Relaxed surfaces of Ca3MoO6 (R-3)

Miller indices refer to the conventional cell with roughly a = 9.5 Å, c = 11.1 Å. A slab's termination, or an adsorbate's site, needn't be the most stable one. Unless it was free, the lattice is the bulk crystal's, which may come from another functional.

A (12-32) slab (24 Ca, 8 Mo and 48 O atoms), relaxed in r2SCAN:
80
Lattice="9.0681 0 0 -0.2781 11.3831 0 0 0 25.4131" pbc="T T F"
Ca 0.675 6.302 7.702
O 0.121 4.324 7.944
O 8.097 9.841 7.892
Ca 7.146 0.206 8.023
O 5.052 1.09 8.083
O 5.16 6.81 8.082
O 2.492 0.731 8.479
Ca 1.39 2.745 8.676
O 2.62 6.432 8.652
Ca 6.733 8.354 8.719
O 2.804 9.677 8.988
Mo 3.752 11.252 9.001
O 5.708 4.477 9.067
Mo 4.27 5.647 9.089
O 5.38 10.181 9.095
Ca 0.621 10.557 9.206
O 3.229 3.982 9.334
O 8.648 1.159 9.446
O 8.433 6.853 9.446
Ca 7.871 4.517 9.71
Ca 4.955 2.652 10.089
Ca 2.59 7.978 10.519
O 4.235 0.45 10.7
O 0.593 3.231 10.822
O 4.211 6.219 10.8
O 0.51 8.919 10.835
O 7.036 2.675 11.03
O 6.883 8.364 11.052
Mo 8.689 1.66 11.308
Mo 8.511 7.359 11.292
Ca 2.341 4.531 11.443
Ca 5.598 10.226 11.426
O 1.198 0.663 11.566
O 1.114 6.47 11.624
O 7.492 5.824 11.734
O 7.706 0.09 11.898
O 3.925 8.772 12.245
O 3.984 3.078 12.26
Ca 5.551 7.073 12.455
Ca 3.224 0.869 12.708
Ca 0.198 10.162 12.705
Ca 6.939 3.958 12.958
O 8.564 2.259 13.168
O 8.506 7.953 13.153
O 4.783 10.941 13.515
O 4.998 5.206 13.679
O 2.308 4.561 13.789
O 2.224 10.368 13.847
Ca 6.892 0.804 13.987
Ca 1.08 6.499 13.97
Mo 3.979 3.671 14.121
Mo 3.801 9.37 14.106
O 5.606 2.666 14.361
O 5.453 8.356 14.383
O 2.912 2.112 14.578
O 8.278 4.811 14.613
O 2.828 7.799 14.591
O 8.254 10.58 14.713
Ca 0.831 3.052 14.894
Ca 7.535 8.378 15.324
Ca 4.619 6.513 15.703
O 4.057 4.177 15.967
O 3.841 9.871 15.967
O 0.193 7.049 16.079
Ca 2.801 0.473 16.208
O 7.11 0.849 16.318
Mo 8.22 5.383 16.324
O 6.781 6.553 16.346
O 0.618 1.353 16.425
Mo 8.459 11.161 16.412
Ca 5.756 2.676 16.694
Ca 2.031 8.285 16.737
O 0.802 4.599 16.761
O 0.93 10.299 16.934
O 7.329 4.221 17.331
O 7.437 9.941 17.331
Ca 5.343 10.825 17.391
O 4.392 1.189 17.521
O 3.3 6.706 17.469
Ca 2.747 4.729 17.711

A (11-20) slab (18 Ca, 6 Mo and 36 O atoms), relaxed in r2SCAN:
60
Lattice="6.5097 0 0 -0.3874 9.0598 0 0 0 29.0106" pbc="T T F"
Ca 1.477 1.745 7.799
O 2.619 3.414 8.338
O 5.654 8 8.332
O 2.45 6.032 8.722
Ca 3.402 7.916 8.695
O 6.162 1.591 8.872
Ca 0.22 6.032 9.018
O 1.929 0.121 9.143
O 4.837 4.807 9.288
Mo 3.066 4.502 9.747
Mo 6.094 9.054 9.853
O 1.193 4.534 10.453
O 4.32 8.892 10.485
Ca 5.917 3.142 10.63
O 3.565 2.961 10.824
O 0.073 7.474 10.79
Ca 2.799 0.861 11.305
O 0.501 1.094 11.316
O 3.421 5.561 11.441
Ca 1.361 6.164 12.198
Ca 4.578 7.339 12.221
O 5.869 3.49 12.946
O 2.46 8.084 12.896
Ca 3.538 3.746 13.014
O 2.792 1.601 13.521
Ca 0.354 1.46 13.615
O 5.962 6.174 13.573
O 5.091 0.028 13.896
O 1.635 4.653 13.949
Mo 3.255 0 14.505
Mo -0.194 4.53 14.505
O 4.488 4.407 15.061
O 1.031 9.032 15.114
O 0.16 2.886 15.438
Ca 5.768 7.6 15.395
O 3.33 7.459 15.49
Ca 2.585 5.314 15.996
O 3.663 0.976 16.115
O 0.253 5.57 16.065
Ca 1.544 1.721 16.789
Ca 4.762 2.896 16.813
O 2.701 3.499 17.569
O 5.621 7.966 17.694
Ca 3.323 8.199 17.705
O 6.05 1.586 18.221
O 2.558 6.099 18.187
Ca 0.206 5.918 18.381
O 1.802 0.168 18.525
O 4.929 4.526 18.557
Mo 0.028 0.006 19.158
Mo 3.056 4.558 19.263
O 1.286 4.253 19.722
O 4.193 8.939 19.867
Ca 5.902 3.028 19.993
O -0.039 7.468 20.139
Ca 2.72 1.143 20.315
O 3.673 3.028 20.288
O 0.468 1.059 20.679
O 3.503 5.646 20.673
Ca 4.646 7.315 21.212

A (11-20) slab (30 Ca, 10 Mo and 60 O atoms), relaxed in r2SCAN with the first 40 atoms held:
100
Lattice="6.5097 0 0 -0.3874 9.0598 0 0 0 38.3074" pbc="T T F"
Ca 5.761 7.608 14.584
O 0.184 2.903 14.67
O 3.338 7.471 14.709
Ca 2.586 5.354 15.175
O 3.663 0.995 15.321
O 0.265 5.591 15.253
Ca 4.78 2.866 16.041
Ca 1.536 1.664 16.064
O 2.653 3.535 16.784
O 5.663 7.999 16.852
Ca 3.342 8.236 16.931
O 6.132 1.626 17.435
O 2.591 6.119 17.396
Ca 0.168 5.982 17.522
O 1.827 0.137 17.805
O 4.892 4.563 17.776
Mo 0 0 18.388
Mo 3.061 4.53 18.388
O 1.23 4.497 19
O 4.295 8.923 18.971
Ca 5.954 3.078 19.255
O -0.01 7.433 19.342
O 3.532 2.941 19.38
Ca 2.78 0.824 19.846
O 0.459 1.061 19.924
O 3.469 5.525 19.992
Ca 1.343 6.194 20.735
Ca 4.586 7.396 20.712
O 5.857 3.469 21.523
O 2.459 8.065 21.455
Ca 3.536 3.706 21.602
O 2.784 1.589 22.068
O 5.939 6.156 22.106
Ca 0.362 1.452 22.193
O 5.086 0.033 22.447
O 1.633 4.667 22.476
Mo 3.255 0 23.059
Mo -0.194 4.53 23.059
O 4.489 4.393 23.642
O 1.036 9.026 23.672
O 5.657 7.845 7.487
Ca 3.422 7.97 7.741
O 6.136 1.506 8.04
O 2.587 5.874 7.969
Ca 0.235 5.965 8.229
O 1.503 8.969 8.421
O 4.867 4.663 8.543
Mo -0.298 9.048 8.815
Mo 3.194 4.704 9.301
O 1.322 4.402 9.622
O 4.273 8.839 9.555
Ca 5.986 2.961 9.796
O 3.531 2.984 9.991
O 0.01 7.294 9.978
Ca 2.784 0.778 10.426
O 0.466 0.966 10.515
O 3.486 5.647 10.792
Ca 4.728 7.576 11.355
Ca 1.29 6.258 11.459
O 5.865 3.485 12.146
O 2.507 8.067 12.121
Ca 3.549 3.639 12.335
O 2.787 1.574 12.683
Ca 0.394 1.459 12.79
O 5.93 6.163 12.795
O 5.108 0.078 13.138
O 1.636 4.651 13.134
Mo -0.19 4.52 13.713
Mo 2.874 9.052 13.714
O 4.487 4.372 14.3
O 1.045 9.032 14.311
Ca 5.757 7.606 23.932
O 0.193 2.902 24.007
O 3.333 7.467 24.05
Ca 2.577 5.353 24.549
O 0.254 5.586 24.599
O 3.667 0.988 24.665
Ca 1.562 1.678 25.387
Ca 4.784 2.861 25.357
O 2.66 3.539 26.161
O 5.663 7.998 26.204
Ca 3.321 8.197 26.287
O 6.173 1.674 26.752
O 2.515 6.101 26.778
Ca 0.152 5.958 26.876
O 4.928 4.482 27.088
O 1.832 0.164 27.166
Mo 0.006 0.052 27.708
Mo 3.11 4.469 27.792
O 4.28 9.018 28.245
O 1.267 4.479 28.5
Ca 5.942 3.043 28.567
O -0.029 7.441 28.703
O 3.57 2.964 28.783
Ca 2.702 0.857 29.235
O 3.669 5.66 29.169
O 0.379 1.065 29.255
Ca 1.647 6.439 29.776
Ca 4.576 7.57 29.939
O 2.628 8.173 30.548

A (21-34) slab (54 Ca, 18 Mo and 108 O atoms), relaxed in r2SCAN with the first 60 atoms held:
180
Lattice="6.5097 0 0 0.3874 20.7649 0 0 0 32.2709" pbc="T T F"
Ca 4.392 5.314 13.624
Ca 6.484 8.802 13.744
O 4.295 12.394 13.72
O 0.842 1.94 13.8
O 5.663 14.704 13.813
O 2.266 4.354 13.902
O 2.397 8.855 13.922
O 5.939 19.187 13.939
Ca 3.342 14.53 13.992
Mo 2.674 2.477 14.097
Mo 6.122 12.859 14.097
Ca 2.393 11.188 14.203
O 3.082 0.599 14.293
O 6.306 6.532 14.256
O 3.338 16.863 14.273
O 4.505 3.013 14.395
O 6.581 11.014 14.382
O 1.44 13.324 14.475
Ca 5.761 16.916 14.451
Ca 1.343 20.404 14.571
Ca 4.586 19.9 15.662
Ca 6.29 2.623 15.782
O 4.101 6.215 15.758
O 1.036 16.526 15.838
O 5.47 8.525 15.851
O 2.459 18.94 15.94
O 2.203 2.676 15.96
Ca 3.149 8.351 16.03
O 5.745 13.007 15.977
Mo 5.929 6.68 16.135
Mo 2.867 17.062 16.135
Ca 2.199 5.009 16.241
O 6.112 0.352 16.294
O 3.144 10.684 16.311
O 3.275 15.185 16.331
O 6.388 4.835 16.42
O 4.699 17.599 16.433
O 1.246 7.144 16.513
Ca 5.567 10.737 16.489
Ca 1.149 14.224 16.609
Ca 4.392 13.72 17.7
O 3.908 0.036 17.796
Ca 6.484 17.208 17.82
O 5.276 2.346 17.889
O 0.842 10.346 17.876
O 5.551 6.828 18.015
O 2.266 12.76 17.978
O 2.397 17.261 17.998
Ca 2.955 2.171 18.068
Mo 5.735 0.5 18.173
Mo 2.674 10.883 18.173
O 2.951 4.504 18.349
O 6.306 14.938 18.332
Ca 2.393 19.594 18.279
O 3.082 9.005 18.369
Ca 5.373 4.557 18.527
O 4.505 11.419 18.471
O 6.581 19.42 18.458
O 1.052 0.965 18.551
Ca 0.955 8.045 18.647
O 4.46 10.263 7.608
O 5.813 12.412 7.584
O 1.65 20.425 7.649
Ca 4.568 2.834 7.728
Ca 0.33 6.533 7.708
O 2.398 6.863 7.868
Ca 3.463 12.389 7.884
O 2.526 2.04 8.001
O 6.671 8.894 7.978
O 6.398 16.776 8.049
O 4.634 0.667 8.128
O 6.26 4.35 8.083
Ca 2.583 9.003 8.115
Mo 6.167 10.706 8.18
O 1.524 11.131 8.153
O 3.566 14.602 8.152
Ca 6.024 14.705 8.302
Mo 2.797 0.196 8.43
Ca 1.571 18.049 8.364
O 3.73 19.21 8.568
Ca 6.337 0.313 9.539
Ca 4.964 17.559 9.496
O 4.165 4.011 9.66
O 5.591 6.344 9.666
O 1.279 14.209 9.71
Ca 3.232 6.178 9.774
O 2.738 16.656 9.799
Mo 3.107 14.83 9.944
Mo 6.016 4.467 9.951
O 5.979 10.749 9.968
O 2.234 0.48 10.132
O 3.495 12.806 10.102
O 6.437 2.602 10.171
Ca 2.265 2.841 10.195
O 3.336 8.545 10.203
O 6.833 18.88 10.189
O 1.328 4.942 10.329
O 4.929 15.206 10.335
Ca 5.706 8.438 10.428
Ca 1.417 12.035 10.538
Ca 4.552 11.528 11.625
O 5.503 0.097 11.724
O 1.021 8.112 11.746
Ca 6.738 14.951 11.699
O 4.574 18.514 11.678
O 5.697 4.602 11.863
O 2.445 10.535 11.9
O 2.625 14.963 11.857
Mo 6.384 19.002 12.041
Mo 2.859 8.649 12.072
Ca 2.643 17.32 12.13
Ca 3.609 20.634 12.091
O 3.148 2.267 12.248
O 3.258 6.788 12.228
O 6.507 12.687 12.221
O 6.822 17.162 12.335
Ca 5.559 2.318 12.38
O 4.697 9.178 12.368
Ca 1.124 5.795 12.505
O 1.685 19.447 12.503
Ca 4.223 7.564 19.766
O 4.05 14.678 19.768
O 0.65 4.182 19.903
Ca 6.298 11.042 19.891
O 5.422 16.962 19.936
O 2.089 6.572 20.043
O 2.2 11.093 20.023
O 5.35 0.672 20.05
Ca 3.091 16.804 20.141
Mo 2.488 4.711 20.199
Ca 2.126 13.49 20.18
Mo 5.861 15.122 20.23
O 2.902 2.824 20.371
O 6.16 8.758 20.408
O 3.109 19.161 20.414
O 4.326 5.248 20.525
O 6.354 13.263 20.547
Ca 0.795 1.831 20.646
O 1.161 15.61 20.593
Ca 5.507 19.173 20.572
Ca 3.931 1.325 21.733
Ca 6.151 4.921 21.843
O 4.02 8.417 21.942
O 0.806 18.919 21.936
O 2.011 4.815 22.068
Ca 3.083 10.518 22.076
O 5.42 10.757 22.1
O 3.113 12.879 22.139
O 5.412 15.245 22.082
O 1.852 0.554 22.169
O 5.878 2.61 22.303
Mo 5.841 8.892 22.32
Mo 2.628 19.294 22.327
Ca 2.115 7.181 22.497
O 2.997 17.468 22.472
O 6.266 7.015 22.605
O 1.183 9.348 22.611
O 4.456 19.915 22.561
Ca 5.52 13.047 22.732
Ca 0.77 16.565 22.775
O 2.005 14.914 23.703
Mo 2.55 13.163 23.841
Ca 4.164 16.075 23.907
Ca 6.22 19.42 23.969
O 3.823 2.228 24.118
Mo 5.69 2.653 24.091
O 0.713 12.693 24.143
O 2.169 19.523 24.119
Ca 2.765 4.357 24.156
O 5.597 9.009 24.188
O 5.847 17.348 24.222
O 5.186 4.466 24.293
O 2.822 11.319 24.27
Ca 1.884 0.971 24.387
O 2.949 6.496 24.403
Ca 0.779 10.526 24.543
Ca 5.017 6.826 24.563
O 4.085 13.699 24.622
O 6.044 0.948 24.687
O 0.887 3.096 24.663
